Relaxed crystal structures

CoNi6Pb (P4/nmm), relaxed in r2SCAN:
{"group": "P4/nmm", "origin": 1, "cell": {"a": 3.464, "c": 17.576}, "sites": [["Co", "2c", 0, 0.5, 0.0003], ["Ni", "4f", 0, 0, 0.1006], ["Ni", "2c", 0, 0.5, 0.2005], ["Ni", "2c", 0, 0.5, 0.7982], ["Ni", "4f", 0, 0, 0.2985], ["Pb", "2c", 0, 0.5, 0.4184]]}

Ni5Be2Bi (P4/nmm), relaxed in r2SCAN:
{"group": "P4/nmm", "origin": 1, "cell": {"a": 3.554, "c": 15.849}, "sites": [["Ni", "2c", 0, 0.5, -0.0002], ["Be", "4f", 0, 0, 0.0855], ["Ni", "2c", 0, 0.5, 0.1692], ["Ni", "2c", 0, 0.5, 0.8305], ["Ni", "4f", 0, 0, 0.2773], ["Bi", "2c", 0, 0.5, 0.3994]]}

CoNi4Be2Bi (P4/nmm), relaxed in r2SCAN:
{"group": "P4/nmm", "origin": 1, "cell": {"a": 3.549, "c": 16.066}, "sites": [["Ni", "2c", 0, 0.5, 0.0004], ["Be", "4f", 0, 0, 0.0843], ["Ni", "2c", 0, 0.5, 0.1702], ["Co", "2c", 0, 0.5, 0.8251], ["Ni", "4f", 0, 0, 0.2784], ["Bi", "2c", 0, 0.5, 0.4006]]}
